Relaxed structures: Sc2CoSiGe

In Sc2CoSiGe, one Sc atom in 12 (6-fold site) was replaced by Zr or Hf. All runs used one cell of 30 atoms, in which the atoms and the lattice relaxed.

Sc2CoSiGe (C2/m), relaxed in HISS:
{"group": "C2/m", "cell": {"a": 9.818, "b": 3.945, "c": 9.47, "beta": 118.72}, "sites": [["Co", "4i", 0.2335, 0.5, 0.3878], ["Ge", "4i", 0.02, 0.5, 0.8705], ["Sc", "4i", 0.0038, 0, 0.3339], ["Sc", "4i", 0.1812, 0, 0.1076], ["Si", "4i", 0.1472, 0.5, 0.5709]]}

Zr substituting for Sc (6-fold site) in Sc2CoSiGe (C2/m), 1 in 12, relaxed in r2SCAN:
30
Lattice="-4.9532 -5.9151 0.0107 -4.9532 5.9151 0.0107 4.5833 0 -8.362" pbc="T T T"
Zr -4.005 0 -7.459
Sc 0.937 -1.988 -7.447
Sc 0.937 1.988 -7.447
Ge -1.143 -3.945 -7.28
Ge -1.153 0 -7.276
Ge -1.143 3.945 -7.28
Sc -1.886 -1.966 -5.572
Sc -6.828 0 -5.559
Sc -1.886 1.966 -5.572
Co 0.159 0 -5.156
Co -4.798 -1.973 -5.147
Co -4.798 1.973 -5.147
Si -3.78 0 -4.763
Si -3.791 -3.946 -4.745
Si -3.791 3.946 -4.745
Si -1.531 -3.942 -3.585
Si -1.527 0 -3.593
Si -1.531 3.942 -3.585
Co -0.52 -1.973 -3.195
Co -5.469 0 -3.196
Co -0.52 1.973 -3.195
Sc -3.449 -1.966 -2.776
Sc 1.517 0 -2.774
Sc -3.449 1.966 -2.776
Ge -4.175 -3.935 -1.064
Ge -4.178 0 -1.053
Ge -4.175 3.935 -1.064
Sc -6.283 -1.945 -0.877
Sc -1.306 0 -0.906
Sc -6.283 1.945 -0.877

Zr substituting for Sc (6-fold site) in Sc2CoSiGe (C2/m), 1 in 12, relaxed in PBEsol:
30
Lattice="-4.9217 -5.8765 0.006 -4.9217 5.8765 0.006 4.5465 0 -8.2915" pbc="T T T"
Sc 0.929 -1.97 -7.39
Zr -3.985 0 -7.405
Sc 0.929 1.97 -7.39
Ge -1.138 -3.919 -7.222
Ge -1.154 0 -7.22
Ge -1.138 3.919 -7.222
Sc -1.884 -1.955 -5.534
Sc -6.8 0 -5.528
Sc -1.884 1.955 -5.534
Co -4.775 -1.959 -5.124
Co 0.149 0 -5.131
Co -4.775 1.959 -5.124
Si -3.767 -3.919 -4.712
Si -3.757 0 -4.726
Si -3.767 3.919 -4.712
Si -1.529 -3.917 -3.558
Si -1.523 0 -3.565
Si -1.529 3.917 -3.558
Co -0.517 -1.96 -3.155
Co -5.435 0 -3.16
Co -0.517 1.96 -3.155
Sc -3.419 -1.953 -2.751
Sc -3.419 1.953 -2.751
Sc -8.333 0 -2.733
Ge -4.151 -3.91 -1.06
Ge -4.159 0 -1.051
Ge -4.151 3.91 -1.06
Sc -6.246 -1.938 -0.875
Sc -1.305 0 -0.896
Sc -6.246 1.938 -0.875

Zr substituting for Sc (6-fold site) in Sc2CoSiGe (C2/m), 1 in 12, relaxed in HSE06:
30
Lattice="-4.9382 -5.9189 0.0087 -4.9382 5.9189 0.0087 4.5661 0 -8.3322" pbc="T T T"
Sc 0.932 -1.991 -7.431
Zr -3.991 0 -7.449
Sc 0.932 1.991 -7.431
Ge -1.14 -3.95 -7.246
Ge -1.158 0 -7.245
Ge -1.14 3.95 -7.246
Sc -1.882 -1.962 -5.552
Sc -1.882 1.962 -5.552
Sc -6.798 0 -5.54
Co -4.783 -1.977 -5.102
Co 0.167 0 -5.106
Co -4.783 1.977 -5.102
Si -3.774 0 -4.765
Si -3.791 -3.948 -4.732
Si -3.791 3.948 -4.732
Si -1.524 -3.942 -3.562
Si -1.52 0 -3.575
Si -1.524 3.942 -3.562
Co -0.526 -1.975 -3.215
Co -5.458 0 -3.223
Co -0.526 1.975 -3.215
Sc -3.45 -1.967 -2.774
Sc 1.513 0 -2.768
Sc -3.45 1.967 -2.774
Ge -4.15 -3.939 -1.072
Ge -4.164 0 -1.057
Ge -4.15 3.939 -1.072
Sc -6.271 -1.943 -0.863
Sc -1.299 0 -0.897
Sc -6.271 1.943 -0.863

Zr substituting for Sc (6-fold site) in Sc2CoSiGe (C2/m), 1 in 12, relaxed in HISS:
30
Lattice="-4.9132 -5.9091 0.0054 -4.9132 5.9091 0.0054 4.5376 0 -8.3043" pbc="T T T"
Sc 0.921 -1.99 -7.409
Zr -3.975 0 -7.429
Sc 0.921 1.99 -7.409
Ge -1.14 -3.944 -7.225
Ge -1.152 0 -7.225
Ge -1.14 3.944 -7.225
Sc -1.869 -1.956 -5.536
Sc -6.758 0 -5.526
Sc -1.869 1.956 -5.536
Co -4.758 -1.974 -5.081
Co 0.172 0 -5.078
Co -4.758 1.974 -5.081
Si -3.759 0 -4.756
Si -3.776 -3.941 -4.719
Si -3.776 3.941 -4.719
Si -1.52 -3.935 -3.551
Si -1.514 0 -3.563
Si -1.52 3.935 -3.551
Co -0.532 -1.972 -3.217
Co -5.439 0 -3.228
Co -0.532 1.972 -3.217
Sc -3.445 -1.965 -2.769
Sc 1.497 0 -2.759
Sc -3.445 1.965 -2.769
Ge -4.128 -3.932 -1.072
Ge -4.139 0 -1.055
Ge -4.128 3.932 -1.072
Sc -6.24 -1.936 -0.863
Sc -1.291 0 -0.894
Sc -6.24 1.936 -0.863

Hf substituting for Sc (6-fold site) in Sc2CoSiGe (C2/m), 1 in 12, relaxed in r2SCAN:
30
Lattice="-4.9474 -5.9104 0.0118 -4.9474 5.9104 0.0118 4.58 0 -8.3527" pbc="T T T"
Sc 0.936 -1.977 -7.437
Hf -4.007 0 -7.435
Sc 0.936 1.977 -7.437
Ge -1.135 -3.947 -7.272
Ge -1.174 0 -7.27
Ge -1.135 3.947 -7.272
Sc -1.885 -1.969 -5.567
Sc -6.823 0 -5.552
Sc -1.885 1.969 -5.567
Co 0.156 0 -5.154
Co -4.789 -1.966 -5.149
Co -4.789 1.966 -5.149
Si -3.769 0 -4.759
Si -3.786 -3.942 -4.741
Si -3.786 3.942 -4.741
Si -1.527 -3.939 -3.58
Si -1.527 0 -3.587
Si -1.527 3.939 -3.58
Co -0.517 -1.97 -3.188
Co -5.46 0 -3.193
Co -0.517 1.97 -3.188
Sc -3.444 -1.969 -2.771
Sc 1.518 0 -2.772
Sc -3.444 1.969 -2.771
Ge -4.159 -3.941 -1.051
Ge -4.177 0 -1.054
Ge -4.159 3.941 -1.051
Sc -6.272 -1.952 -0.873
Sc -1.305 0 -0.903
Sc -6.272 1.952 -0.873

Hf substituting for Sc (6-fold site) in Sc2CoSiGe (C2/m), 1 in 12, relaxed in PBEsol:
30
Lattice="-4.9166 -5.8729 0.0071 -4.9166 5.8729 0.0071 4.5436 0 -8.2836" pbc="T T T"
Sc 0.927 -1.962 -7.382
Hf -3.986 0 -7.384
Sc 0.927 1.962 -7.382
Ge -1.134 -3.921 -7.215
Ge -1.169 0 -7.215
Ge -1.134 3.921 -7.215
Sc -1.883 -1.958 -5.53
Sc -6.795 0 -5.522
Sc -1.883 1.958 -5.53
Co -4.766 -1.953 -5.126
Co 0.147 0 -5.129
Co -4.766 1.953 -5.126
Si -3.762 -3.916 -4.708
Si -3.746 0 -4.721
Si -3.762 3.916 -4.708
Si -1.525 -3.915 -3.555
Si -1.523 0 -3.56
Si -1.525 3.915 -3.555
Co -5.427 0 -3.158
Co -0.514 -1.958 -3.149
Co -0.514 1.958 -3.149
Sc -3.415 -1.955 -2.746
Sc -8.321 0 -2.729
Sc -3.415 1.955 -2.746
Ge -4.157 0 -1.052
Ge -4.139 -3.915 -1.05
Ge -4.139 3.915 -1.05
Sc -6.237 -1.944 -0.872
Sc -1.304 0 -0.893
Sc -6.237 1.944 -0.872

Hf substituting for Sc (6-fold site) in Sc2CoSiGe (C2/m), 1 in 12, relaxed in HSE06:
30
Lattice="-4.9346 -5.9145 0.0105 -4.9346 5.9145 0.0105 4.5658 0 -8.3268" pbc="T T T"
Sc 0.932 -1.981 -7.424
Hf -3.99 0 -7.433
Sc 0.932 1.981 -7.424
Ge -1.136 -3.95 -7.239
Ge -1.173 0 -7.239
Ge -1.136 3.95 -7.239
Sc -1.881 -1.965 -5.547
Sc -6.795 0 -5.534
Sc -1.881 1.965 -5.547
Co -4.778 -1.972 -5.102
Co 0.164 0 -5.105
Co -4.778 1.972 -5.102
Si -3.766 0 -4.761
Si -3.786 -3.945 -4.73
Si -3.786 3.945 -4.73
Si -1.52 -3.94 -3.56
Si -1.518 0 -3.57
Si -1.52 3.94 -3.56
Co -0.522 -1.973 -3.211
Co -5.451 0 -3.22
Co -0.522 1.973 -3.211
Sc -3.445 -1.969 -2.769
Sc 1.514 0 -2.766
Sc -3.445 1.969 -2.769
Ge -4.14 -3.941 -1.062
Ge -4.162 0 -1.059
Ge -4.14 3.941 -1.062
Sc -6.262 -1.948 -0.861
Sc -1.3 0 -0.893
Sc -6.262 1.948 -0.861

Hf substituting for Sc (6-fold site) in Sc2CoSiGe (C2/m), 1 in 12, relaxed in HISS:
30
Lattice="-4.9072 -5.9064 0.0079 -4.9072 5.9064 0.0079 4.5362 0 -8.2954" pbc="T T T"
Sc 0.922 -1.98 -7.399
Hf -3.97 0 -7.411
Sc 0.922 1.98 -7.399
Ge -1.133 -3.945 -7.215
Ge -1.169 0 -7.215
Ge -1.133 3.945 -7.215
Sc -1.865 -1.959 -5.527
Sc -6.746 0 -5.515
Sc -1.865 1.959 -5.527
Co -4.749 -1.971 -5.077
Co 0.17 0 -5.07
Co -4.749 1.971 -5.077
Si -3.751 0 -4.752
Si -3.769 -3.94 -4.714
Si -3.769 3.94 -4.714
Si -1.512 0 -3.555
Si -1.513 -3.933 -3.546
Si -1.513 3.933 -3.546
Co -0.527 -1.97 -3.214
Co -5.43 0 -3.223
Co -0.527 1.97 -3.214
Sc -3.441 -1.966 -2.764
Sc 1.496 0 -2.757
Sc -3.441 1.966 -2.764
Ge -4.115 -3.936 -1.061
Ge -4.135 0 -1.055
Ge -4.115 3.936 -1.061
Sc -6.228 -1.941 -0.859
Sc -1.291 0 -0.889
Sc -6.228 1.941 -0.859
